Relaxed point defects in Zr6CN (P-31c)

Each is one defect in a periodic cell, named by the atoms that it adds and removes. Nearby atoms may have rearranged, and its site needn't be the most stable one. Unless it was free, the lattice is the bulk crystal's, which may come from another functional.

Ir in place of one C atom (C5IrN6Zr36), relaxed in r2SCAN:
48
Lattice="-8.5726 -4.9494 0 8.5726 -4.9494 0 17.1453 0 10.5899" pbc="T T T"
Zr 2.092 -6.638 1.146
Zr -1.013 -4.768 1.146
Zr 7.493 -3.442 1.146
Zr 4.825 -8.206 1.286
Zr 7.551 -6.567 1.286
Zr 4.769 -5.025 1.286
Zr 10.38 -5.036 1.365
Zr 2.029 -3.341 1.365
Zr 4.737 -1.522 1.365
Ir 0 -6.599 2.647
C 2.858 -1.65 2.639
C 5.715 -6.599 2.656
Zr 6.544 -8.29 3.93
Zr 3.836 -6.472 3.93
Zr 6.765 -5.036 3.93
Zr 9.594 -6.567 4.009
Zr 12.377 -5.025 4.009
Zr 3.748 -3.256 4.009
Zr 1.013 -4.768 4.149
Zr 9.652 -3.442 4.149
Zr 6.48 -1.689 4.149
N 8.568 -4.991 5.312
N 2.896 -4.933 5.312
N 14.254 -4.925 5.312
Zr 7.712 -6.627 6.573
Zr 4.741 -4.856 6.573
Zr 16.144 -4.876 6.6
Zr 7.581 -3.379 6.6
Zr 13.265 -3.365 6.573
Zr 10.566 -1.644 6.6
Zr 10.469 -8.327 6.677
Zr 13.407 -6.568 6.677
Zr 10.415 -4.903 6.677
C 14.306 -8.239 7.942
C 11.412 -3.289 7.942
C 17.145 -3.32 7.942
Zr 6.731 -4.903 9.208
Zr 15.249 -3.377 9.208
Zr 12.311 -1.618 9.208
Zr 12.453 -8.314 9.311
Zr 9.434 -6.627 9.311
Zr 15.152 -6.593 9.285
Zr 12.404 -4.856 9.311
Zr 18.147 -4.876 9.285
Zr 9.564 -3.379 9.285
N 14.249 -4.933 10.573
N 20.037 -4.925 10.573
N 17.15 -0.042 10.573

Ir in place of one N atom (C6IrN5Zr36), relaxed in r2SCAN:
48
Lattice="-8.5726 -4.9494 0 8.5726 -4.9494 0 17.1453 0 10.5899" pbc="T T T"
N 2.858 -4.949 0.021
Ir 0 0 0
Zr 4.879 -8.272 1.313
Zr 1.829 -6.513 1.277
Zr 4.726 -5.058 1.277
Zr -1.031 -5.039 1.313
Zr 2.017 -3.277 1.277
Zr 4.724 -1.537 1.313
Zr 7.589 -6.79 1.512
Zr 10.659 -4.881 1.512
Zr 7.47 -3.177 1.512
C 0.008 -6.572 2.676
C 5.687 -6.606 2.676
C 2.877 -1.671 2.676
Zr 3.809 -6.564 3.943
Zr 0.983 -4.966 3.943
Zr 3.78 -3.318 3.943
Zr 6.572 -8.271 4.042
Zr 9.603 -6.502 4.017
Zr 6.713 -5.065 4.017
Zr 12.449 -5.021 4.042
Zr 9.402 -3.281 4.017
Zr 6.696 -1.556 4.042
N 2.858 -4.949 5.219
N 8.573 -4.949 5.295
N 14.288 -4.949 5.371
Zr 10.449 -8.343 6.548
Zr 4.696 -4.878 6.548
Zr 10.573 -1.628 6.548
Zr 7.743 -6.618 6.573
Zr 13.365 -6.581 6.647
Zr 16.162 -4.933 6.647
Zr 10.433 -4.834 6.573
Zr 7.542 -3.396 6.573
Zr 13.336 -3.334 6.647
C 14.268 -8.228 7.914
C 11.458 -3.293 7.914
C 17.137 -3.327 7.914
Zr 9.675 -6.722 9.078
Zr 6.487 -5.018 9.078
Zr 9.556 -3.109 9.078
Zr 12.421 -8.362 9.277
Zr 15.128 -6.622 9.312
Zr 18.176 -4.86 9.277
Zr 12.419 -4.841 9.312
Zr 15.316 -3.385 9.312
Zr 12.266 -1.627 9.277
N 14.288 -4.949 10.568

Ge in place of one Zr atom (C6GeN6Zr35), relaxed in r2SCAN:
48
Lattice="-8.5726 -4.9494 0 8.5726 -4.9494 0 17.1453 0 10.5899" pbc="T T T"
N -2.869 -5.01 0.036
N 2.861 -4.99 0.001
Zr 4.886 -8.243 1.314
Zr 7.619 -6.571 1.288
Zr 1.818 -6.544 1.278
Zr -0.992 -4.98 1.291
Zr 4.721 -4.995 1.252
Zr 10.352 -5.011 1.324
Zr 2.036 -3.329 1.315
Zr 4.735 -1.611 1.37
Ge 7.653 -2.988 1.533
C 5.749 -6.51 2.604
C 2.832 -1.617 2.628
C -0.01 -6.488 2.712
Zr 3.865 -6.478 3.932
Zr 6.766 -4.951 3.932
Zr 6.552 -8.205 3.976
Zr 9.552 -6.553 3.989
Zr 1.013 -5.003 4.017
Zr 12.411 -4.974 3.966
Zr 3.687 -3.262 3.997
Zr 9.418 -3.305 3.951
Zr 6.675 -1.563 4.023
N 2.886 -4.958 5.291
N 8.59 -4.948 5.284
N 14.266 -4.925 5.294
Zr 10.438 -8.359 6.608
Zr 7.695 -6.579 6.588
Zr 13.422 -6.576 6.632
Zr 4.75 -4.876 6.583
Zr 10.427 -4.868 6.602
Zr 16.137 -4.87 6.593
Zr 7.58 -3.371 6.609
Zr 13.277 -3.379 6.608
Zr 10.578 -1.66 6.602
C 17.111 -3.307 7.918
C 14.287 -8.242 7.955
C 11.399 -3.31 7.972
Zr 9.555 -6.666 9.195
Zr 12.419 -8.367 9.266
Zr 6.729 -4.897 9.278
Zr 12.429 -4.892 9.3
Zr 18.152 -4.867 9.277
Zr 15.263 -3.462 9.265
Zr 9.521 -3.428 9.332
Zr 12.306 -1.675 9.286
Zr 15.195 -6.69 9.351
N 17.169 -0.272 10.445

Ge in place of one C atom (C5GeN6Zr36), relaxed in r2SCAN:
48
Lattice="-8.5726 -4.9494 0 8.5726 -4.9494 0 17.1453 0 10.5899" pbc="T T T"
Zr 2.092 -6.619 1.114
Zr -1.029 -4.778 1.114
Zr 7.509 -3.452 1.114
Zr 4.83 -8.211 1.29
Zr 7.553 -6.56 1.29
Zr 4.762 -5.027 1.29
Zr 10.376 -5.037 1.361
Zr 2.031 -3.344 1.361
Zr 4.738 -1.518 1.361
Ge 0 -6.599 2.647
C 2.858 -1.65 2.641
C 5.715 -6.599 2.654
Zr 6.541 -8.293 3.934
Zr 3.835 -6.468 3.934
Zr 6.769 -5.037 3.934
Zr 9.592 -6.56 4.005
Zr 12.383 -5.027 4.005
Zr 3.743 -3.261 4.005
Zr 1.029 -4.778 4.181
Zr 9.636 -3.452 4.181
Zr 6.481 -1.67 4.181
N 8.568 -5 5.326
N 2.903 -4.928 5.326
N 14.247 -4.92 5.326
Zr 7.707 -6.627 6.573
Zr 4.743 -4.86 6.573
Zr 16.146 -4.88 6.603
Zr 7.583 -3.375 6.603
Zr 13.268 -3.361 6.573
Zr 10.561 -1.644 6.603
Zr 10.474 -8.32 6.684
Zr 13.399 -6.567 6.684
Zr 10.418 -4.911 6.684
C 14.301 -8.242 7.942
C 11.417 -3.292 7.942
C 17.145 -3.314 7.942
Zr 6.727 -4.911 9.201
Zr 15.244 -3.371 9.201
Zr 12.319 -1.618 9.201
Zr 12.45 -8.311 9.312
Zr 9.438 -6.627 9.312
Zr 15.157 -6.594 9.282
Zr 12.402 -4.86 9.312
Zr 18.144 -4.88 9.282
Zr 9.562 -3.375 9.282
N 14.242 -4.928 10.558
N 20.044 -4.92 10.558
N 17.15 -0.05 10.558

Ge in place of one N atom (C6GeN5Zr36), relaxed in r2SCAN:
48
Lattice="-8.5726 -4.9494 0 8.5726 -4.9494 0 17.1453 0 10.5899" pbc="T T T"
N 2.858 -4.949 0.023
Ge 0 0 0
Zr 4.893 -8.269 1.306
Zr 1.828 -6.509 1.29
Zr -1.035 -5.052 1.306
Zr 4.723 -5.061 1.29
Zr 2.021 -3.278 1.29
Zr 4.715 -1.527 1.306
Zr 7.596 -6.814 1.526
Zr 10.676 -4.863 1.526
Zr 7.447 -3.171 1.526
C 0.002 -6.575 2.678
C 5.693 -6.61 2.678
C 2.877 -1.663 2.678
Zr 3.801 -6.573 3.941
Zr 0.979 -4.954 3.941
Zr 3.792 -3.32 3.941
Zr 6.572 -8.277 4.042
Zr 9.612 -6.494 4.021
Zr 6.715 -5.077 4.021
Zr 12.455 -5.018 4.042
Zr 9.391 -3.277 4.021
Zr 6.691 -1.553 4.042
N 2.858 -4.949 5.216
N 8.573 -4.949 5.295
N 14.288 -4.949 5.374
Zr 10.454 -8.346 6.548
Zr 4.69 -4.88 6.548
Zr 10.574 -1.622 6.548
Zr 7.755 -6.622 6.569
Zr 13.353 -6.578 6.648
Zr 16.166 -4.944 6.648
Zr 10.43 -4.822 6.569
Zr 7.533 -3.405 6.569
Zr 13.344 -3.325 6.648
C 14.268 -8.235 7.912
C 11.452 -3.289 7.912
C 17.143 -3.324 7.912
Zr 9.699 -6.728 9.064
Zr 6.47 -5.035 9.064
Zr 9.55 -3.085 9.064
Zr 12.431 -8.372 9.284
Zr 15.124 -6.621 9.3
Zr 12.422 -4.838 9.3
Zr 18.181 -4.846 9.284
Zr 15.317 -3.389 9.3
Zr 12.252 -1.63 9.284
N 14.288 -4.949 10.567

Ca in place of one Zr atom (C6CaN6Zr35), relaxed in r2SCAN:
48
Lattice="-8.5726 -4.9494 0 8.5726 -4.9494 0 17.1453 0 10.5899" pbc="T T T"
N -2.845 -4.978 0.009
Zr 4.873 -8.248 1.315
Zr 7.613 -6.587 1.293
Zr 1.859 -6.507 1.335
Zr 4.664 -5.062 1.3
Zr -0.99 -4.989 1.318
Zr 10.412 -5.038 1.295
Zr 1.997 -3.302 1.311
Ca 7.565 -3.336 1.328
Zr 4.672 -1.535 1.304
C 5.758 -6.547 2.635
C 2.844 -1.635 2.649
C 0.033 -6.534 2.717
Zr 6.568 -8.237 3.993
Zr 3.858 -6.505 3.977
Zr 9.567 -6.51 3.985
Zr 1.017 -4.961 4.021
Zr 12.423 -4.994 3.972
Zr 3.747 -3.28 3.979
Zr 9.444 -3.279 4.002
Zr 6.708 -1.551 3.988
Zr 6.717 -5.046 4.062
N 2.875 -4.943 5.294
N 8.595 -4.943 5.31
N 14.283 -4.938 5.295
Zr 10.448 -8.337 6.618
Zr 7.727 -6.602 6.614
Zr 13.421 -6.594 6.586
Zr 4.727 -4.894 6.593
Zr 10.437 -4.874 6.597
Zr 16.148 -4.873 6.607
Zr 7.58 -3.379 6.617
Zr 13.302 -3.375 6.607
Zr 10.574 -1.646 6.606
C 14.268 -8.263 7.934
C 11.435 -3.306 7.942
C 17.147 -3.307 7.941
Zr 15.126 -6.567 9.198
Zr 9.557 -3.402 9.249
Zr 12.433 -8.351 9.285
Zr 9.487 -6.627 9.263
Zr 6.712 -4.908 9.253
Zr 12.428 -4.867 9.285
Zr 18.137 -4.902 9.29
Zr 15.282 -3.385 9.284
Zr 12.286 -1.661 9.288
N 8.586 -5.008 10.523
N 19.98 -4.964 10.587

Ca in place of one C atom (C5CaN6Zr36), relaxed in r2SCAN:
48
Lattice="-8.5726 -4.9494 0 8.5726 -4.9494 0 17.1453 0 10.5899" pbc="T T T"
Zr 2.219 -6.639 1.113
Zr -1.075 -4.658 1.113
Zr 7.429 -3.551 1.113
Zr 4.816 -8.184 1.266
Zr 7.537 -6.586 1.266
Zr 4.793 -5.028 1.266
Zr 10.349 -5.02 1.388
Zr 2.031 -3.376 1.388
Zr 4.766 -1.503 1.388
Ca 0 -6.599 2.647
C 5.715 -6.599 2.648
C 2.858 -1.65 2.647
Zr 6.542 -8.325 3.907
Zr 3.807 -6.452 3.907
Zr 6.797 -5.02 3.907
Zr 9.608 -6.586 4.029
Zr 12.353 -5.028 4.029
Zr 3.757 -3.234 4.029
Zr 1.075 -4.658 4.182
Zr 9.717 -3.551 4.182
Zr 6.354 -1.69 4.182
N 8.563 -5.029 5.326
N 2.931 -4.918 5.326
N 14.224 -4.901 5.326
Zr 7.704 -6.642 6.577
Zr 4.758 -4.855 6.577
Zr 16.155 -4.886 6.554
Zr 7.584 -3.364 6.554
Zr 13.256 -3.351 6.577
Zr 10.552 -1.649 6.554
Zr 10.482 -8.334 6.711
Zr 13.407 -6.553 6.711
Zr 10.402 -4.911 6.711
C 14.337 -8.22 7.942
C 17.145 -3.357 7.942
C 11.381 -3.271 7.942
Zr 6.744 -4.911 9.173
Zr 15.236 -3.385 9.173
Zr 12.311 -1.603 9.173
Zr 12.462 -8.3 9.308
Zr 9.441 -6.642 9.308
Zr 15.166 -6.598 9.331
Zr 12.387 -4.855 9.308
Zr 18.136 -4.886 9.331
Zr 9.561 -3.364 9.331
N 14.214 -4.918 10.559
N 20.067 -4.901 10.559
N 17.155 -0.08 10.559

Ca in place of one N atom (C6CaN5Zr36), relaxed in r2SCAN:
48
Lattice="-8.5726 -4.9494 0 8.5726 -4.9494 0 17.1453 0 10.5899" pbc="T T T"
N 2.858 -4.949 0.031
Ca 0 0 0
Zr 4.871 -8.296 1.325
Zr 1.805 -6.538 1.267
Zr 4.759 -5.067 1.267
Zr -1.048 -5.02 1.325
Zr 2.008 -3.244 1.267
Zr 4.749 -1.532 1.325
Zr 7.529 -6.888 1.54
Zr 10.773 -4.884 1.54
Zr 7.416 -3.077 1.54
C 5.654 -6.632 2.689
C 0.003 -6.53 2.689
C 2.916 -1.687 2.689
Zr 3.789 -6.587 3.939
Zr 0.974 -4.937 3.939
Zr 3.81 -3.324 3.939
Zr 9.613 -6.49 3.99
Zr 6.718 -5.08 3.99
Zr 9.386 -3.278 3.99
Zr 6.572 -8.279 4.061
Zr 12.457 -5.018 4.061
Zr 6.69 -1.552 4.061
N 2.858 -4.949 5.194
N 8.573 -4.949 5.295
N 14.288 -4.949 5.396
Zr 10.455 -8.347 6.529
Zr 4.689 -4.881 6.529
Zr 10.574 -1.62 6.529
Zr 7.759 -6.621 6.6
Zr 10.427 -4.819 6.6
Zr 7.532 -3.409 6.6
Zr 13.335 -6.575 6.651
Zr 16.172 -4.962 6.651
Zr 13.357 -3.312 6.651
C 14.229 -8.212 7.901
C 17.143 -3.369 7.901
C 11.492 -3.267 7.901
Zr 9.73 -6.822 9.05
Zr 6.372 -5.015 9.05
Zr 9.616 -3.011 9.05
Zr 12.396 -8.367 9.265
Zr 15.137 -6.655 9.323
Zr 18.193 -4.879 9.265
Zr 12.386 -4.832 9.323
Zr 15.34 -3.361 9.323
Zr 12.274 -1.602 9.265
N 14.288 -4.949 10.559

Co in place of one Zr atom (C6CoN6Zr35, net moment 1.6 μB), relaxed in r2SCAN:
48
Lattice="-8.5726 -4.9494 0 8.5726 -4.9494 0 17.1453 0 10.5899" pbc="T T T"
N -2.836 -5.01 0.03
N -0.018 -9.785 0.059
Zr 4.886 -8.256 1.317
Zr 1.856 -6.529 1.268
Zr 7.603 -6.469 1.323
Zr -0.957 -5.041 1.284
Zr 4.697 -4.971 1.297
Zr 10.399 -5.005 1.344
Zr 1.962 -3.304 1.296
Zr 4.703 -1.621 1.341
Co -0.539 -8.259 1.382
C -0.056 -6.732 2.568
C 5.74 -6.545 2.626
C 2.831 -1.653 2.643
Zr 1.001 -5.121 3.934
Zr 9.428 -3.357 3.943
Zr 6.583 -8.256 3.966
Zr 9.546 -6.569 4.007
Zr 3.859 -6.522 3.958
Zr 6.725 -4.997 3.975
Zr 12.427 -5.022 3.977
Zr 3.696 -3.304 3.985
Zr 6.688 -1.615 3.971
N 2.848 -4.975 5.274
N 8.579 -4.963 5.303
N 14.293 -4.954 5.274
Zr 10.409 -8.354 6.585
Zr 7.662 -6.578 6.615
Zr 13.427 -6.593 6.586
Zr 4.715 -4.873 6.598
Zr 10.428 -4.882 6.615
Zr 16.139 -4.864 6.597
Zr 7.583 -3.368 6.608
Zr 13.282 -3.397 6.608
Zr 10.565 -1.659 6.597
C 14.274 -8.247 7.944
C 17.12 -3.265 7.945
C 11.419 -3.3 7.961
Zr 12.398 -8.303 9.266
Zr 9.407 -6.567 9.301
Zr 15.144 -6.589 9.25
Zr 12.417 -4.868 9.316
Zr 18.157 -4.852 9.258
Zr 15.28 -3.373 9.309
Zr 9.543 -3.337 9.314
Zr 12.309 -1.648 9.289
Zr 15.285 -9.729 9.371
N 20.005 -4.941 10.586

Co in place of one C atom (C5CoN6Zr36), relaxed in r2SCAN:
48
Lattice="-8.5726 -4.9494 0 8.5726 -4.9494 0 17.1453 0 10.5899" pbc="T T T"
Zr 2.033 -6.622 1.215
Zr -0.997 -4.827 1.215
Zr 7.537 -3.399 1.215
Zr 4.831 -8.216 1.296
Zr 7.558 -6.556 1.296
Zr 4.757 -5.025 1.296
Zr 10.393 -5.033 1.342
Zr 2.02 -3.331 1.342
Zr 4.733 -1.535 1.342
Co 0 -6.599 2.647
C 2.858 -1.65 2.636
C 5.715 -6.599 2.659
Zr 6.553 -8.281 3.953
Zr 9.588 -6.556 3.999
Zr 3.84 -6.484 3.953
Zr 6.752 -5.033 3.953
Zr 12.389 -5.025 3.999
Zr 3.742 -3.267 3.999
Zr 0.997 -4.827 4.08
Zr 9.609 -3.399 4.08
Zr 6.54 -1.672 4.08
N 8.568 -4.972 5.299
N 2.879 -4.943 5.299
N 14.271 -4.934 5.299
Zr 10.454 -8.33 6.642
Zr 7.715 -6.616 6.582
Zr 13.418 -6.579 6.642
Zr 4.73 -4.859 6.582
Zr 10.419 -4.888 6.642
Zr 16.144 -4.879 6.602
Zr 7.584 -3.377 6.602
Zr 13.273 -3.374 6.582
Zr 10.563 -1.642 6.602
C 14.3 -8.242 7.942
C 11.418 -3.292 7.942
C 17.145 -3.314 7.942
Zr 6.726 -4.888 9.243
Zr 15.264 -3.381 9.243
Zr 12.3 -1.63 9.243
Zr 12.445 -8.323 9.303
Zr 9.43 -6.616 9.303
Zr 15.155 -6.592 9.282
Zr 12.416 -4.859 9.303
Zr 18.147 -4.879 9.282
Zr 9.561 -3.377 9.282
N 14.266 -4.943 10.586
N 20.02 -4.934 10.586
N 17.15 -0.022 10.586

Co in place of one N atom (C6CoN5Zr36), relaxed in r2SCAN:
48
Lattice="-8.5726 -4.9494 0 8.5726 -4.9494 0 17.1453 0 10.5899" pbc="T T T"
N 2.858 -4.949 0.021
Co 0 0 0
Zr 4.875 -8.265 1.307
Zr 1.844 -6.514 1.294
Zr -1.023 -5.039 1.307
Zr 4.719 -5.045 1.294
Zr 2.01 -3.29 1.294
Zr 4.72 -1.544 1.307
Zr 7.592 -6.725 1.433
Zr 10.6 -4.911 1.433
Zr 7.525 -3.213 1.433
C 0.01 -6.592 2.663
C 5.703 -6.594 2.663
C 2.859 -1.663 2.663
Zr 6.579 -8.264 4.014
Zr 3.829 -6.546 3.958
Zr 9.588 -6.509 4.008
Zr 0.989 -4.992 3.958
Zr 6.714 -5.049 4.008
Zr 12.44 -5.019 4.014
Zr 3.755 -3.31 3.958
Zr 9.415 -3.29 4.008
Zr 6.699 -1.566 4.014
N 2.858 -4.949 5.247
N 8.573 -4.949 5.295
N 14.288 -4.949 5.343
Zr 10.446 -8.333 6.576
Zr 7.73 -6.609 6.582
Zr 13.391 -6.589 6.632
Zr 4.706 -4.88 6.576
Zr 16.156 -4.906 6.632
Zr 10.431 -4.85 6.582
Zr 7.557 -3.39 6.582
Zr 13.316 -3.353 6.632
Zr 10.566 -1.635 6.576
C 14.286 -8.236 7.927
C 11.442 -3.305 7.927
C 17.135 -3.307 7.927
Zr 9.62 -6.686 9.157
Zr 6.545 -4.988 9.157
Zr 9.553 -3.174 9.157
Zr 12.425 -8.355 9.282
Zr 15.136 -6.609 9.295
Zr 12.426 -4.854 9.295
Zr 18.168 -4.86 9.282
Zr 15.301 -3.385 9.295
Zr 12.27 -1.634 9.282
N 14.288 -4.949 10.569

As in place of one Zr atom (AsC6N6Zr35), relaxed in r2SCAN:
48
Lattice="-8.5726 -4.9494 0 8.5726 -4.9494 0 17.1453 0 10.5899" pbc="T T T"
N -2.877 -5.02 0.042
Zr 4.691 -5.03 1.241
Zr 4.877 -8.248 1.315
Zr 1.83 -6.554 1.267
Zr 7.624 -6.608 1.265
Zr -0.997 -4.966 1.286
Zr 10.341 -5.029 1.321
Zr 2.036 -3.323 1.317
Zr 4.751 -1.627 1.39
As -0.883 -7.844 1.589
C 5.763 -6.504 2.591
C 2.841 -1.617 2.624
C 0.032 -6.463 2.723
Zr 3.879 -6.464 3.929
Zr 6.777 -4.936 3.911
Zr 6.551 -8.204 3.971
Zr 9.556 -6.553 3.984
Zr 1.018 -4.987 4.025
Zr 12.406 -4.965 3.97
Zr 3.691 -3.255 4.006
Zr 9.435 -3.306 3.98
Zr 6.677 -1.552 4.035
N 2.889 -4.953 5.29
N 8.589 -4.954 5.281
N 14.261 -4.921 5.294
Zr 10.442 -8.361 6.616
Zr 7.694 -6.583 6.581
Zr 13.425 -6.573 6.639
Zr 4.755 -4.876 6.576
Zr 10.427 -4.879 6.604
Zr 16.14 -4.869 6.585
Zr 7.581 -3.37 6.605
Zr 13.273 -3.38 6.609
Zr 10.582 -1.665 6.592
C 17.108 -3.313 7.917
C 14.289 -8.244 7.951
C 11.392 -3.318 7.971
Zr 9.531 -6.67 9.208
Zr 12.42 -8.372 9.267
Zr 15.189 -6.698 9.35
Zr 6.715 -4.921 9.255
Zr 12.42 -4.904 9.307
Zr 18.146 -4.871 9.277
Zr 15.255 -3.471 9.257
Zr 9.517 -3.438 9.326
Zr 12.296 -1.682 9.277
N 17.141 -0.243 10.454
N 19.99 -4.99 10.584

As in place of one C atom (AsC5N6Zr36), relaxed in r2SCAN:
48
Lattice="-8.5726 -4.9494 0 8.5726 -4.9494 0 17.1453 0 10.5899" pbc="T T T"
Zr 2.064 -6.592 1.121
Zr -1.038 -4.816 1.121
Zr 7.547 -3.441 1.121
Zr 4.821 -8.212 1.288
Zr 7.559 -6.567 1.288
Zr 4.766 -5.018 1.288
Zr 10.383 -5.046 1.349
Zr 2.036 -3.333 1.349
Zr 4.726 -1.52 1.349
As 0 -6.599 2.647
C 5.715 -6.599 2.647
C 2.858 -1.65 2.648
Zr 6.537 -8.282 3.946
Zr 3.847 -6.469 3.946
Zr 6.762 -5.046 3.946
Zr 9.586 -6.567 4.007
Zr 12.38 -5.018 4.007
Zr 3.752 -3.263 4.007
Zr 1.038 -4.816 4.174
Zr 9.598 -3.441 4.174
Zr 6.509 -1.642 4.174
N 8.568 -5.006 5.329
N 2.909 -4.925 5.329
N 14.241 -4.917 5.329
Zr 7.704 -6.626 6.581
Zr 4.744 -4.863 6.581
Zr 16.146 -4.874 6.6
Zr 7.578 -3.378 6.6
Zr 13.27 -3.359 6.581
Zr 10.566 -1.647 6.6
Zr 10.474 -8.322 6.679
Zr 13.4 -6.566 6.679
Zr 10.416 -4.91 6.679
C 14.299 -8.243 7.942
C 11.419 -3.293 7.942
C 17.145 -3.313 7.942
Zr 6.729 -4.91 9.206
Zr 15.244 -3.372 9.206
Zr 12.318 -1.616 9.206
Zr 12.448 -8.308 9.304
Zr 9.441 -6.626 9.304
Zr 15.152 -6.597 9.285
Zr 12.402 -4.863 9.304
Zr 18.144 -4.874 9.285
Zr 9.567 -3.378 9.285
N 14.236 -4.925 10.556
N 20.05 -4.917 10.556
N 17.15 -0.057 10.556

As in place of one N atom (AsC6N5Zr36), relaxed in r2SCAN:
48
Lattice="-8.5726 -4.9494 0 8.5726 -4.9494 0 17.1453 0 10.5899" pbc="T T T"
N 2.858 -4.949 0.023
As 0 0 0
Zr 4.89 -8.269 1.303
Zr 1.831 -6.505 1.302
Zr 4.718 -5.061 1.302
Zr -1.033 -5.05 1.303
Zr 2.024 -3.283 1.302
Zr 4.716 -1.529 1.303
Zr 7.593 -6.79 1.52
Zr 10.656 -4.878 1.52
Zr 7.469 -3.181 1.52
C -0.002 -6.568 2.68
C 5.689 -6.616 2.68
C 2.885 -1.664 2.68
Zr 3.801 -6.572 3.947
Zr 0.981 -4.955 3.947
Zr 3.791 -3.322 3.947
Zr 6.571 -8.276 4.037
Zr 9.611 -6.496 4.019
Zr 6.714 -5.075 4.019
Zr 12.455 -5.02 4.037
Zr 9.393 -3.277 4.019
Zr 6.693 -1.552 4.037
N 2.858 -4.949 5.224
N 8.573 -4.949 5.295
N 14.288 -4.949 5.366
Zr 10.453 -8.346 6.553
Zr 7.753 -6.622 6.571
Zr 13.355 -6.577 6.642
Zr 4.691 -4.879 6.553
Zr 16.164 -4.944 6.642
Zr 10.431 -4.823 6.571
Zr 7.534 -3.403 6.571
Zr 13.345 -3.327 6.642
Zr 10.574 -1.623 6.553
C 14.26 -8.235 7.91
C 11.456 -3.282 7.91
C 17.147 -3.331 7.91
Zr 9.676 -6.718 9.07
Zr 6.489 -5.021 9.07
Zr 9.553 -3.109 9.07
Zr 12.429 -8.369 9.287
Zr 15.121 -6.616 9.288
Zr 12.428 -4.838 9.288
Zr 18.179 -4.849 9.287
Zr 15.314 -3.394 9.288
Zr 12.255 -1.63 9.287
N 14.288 -4.949 10.566
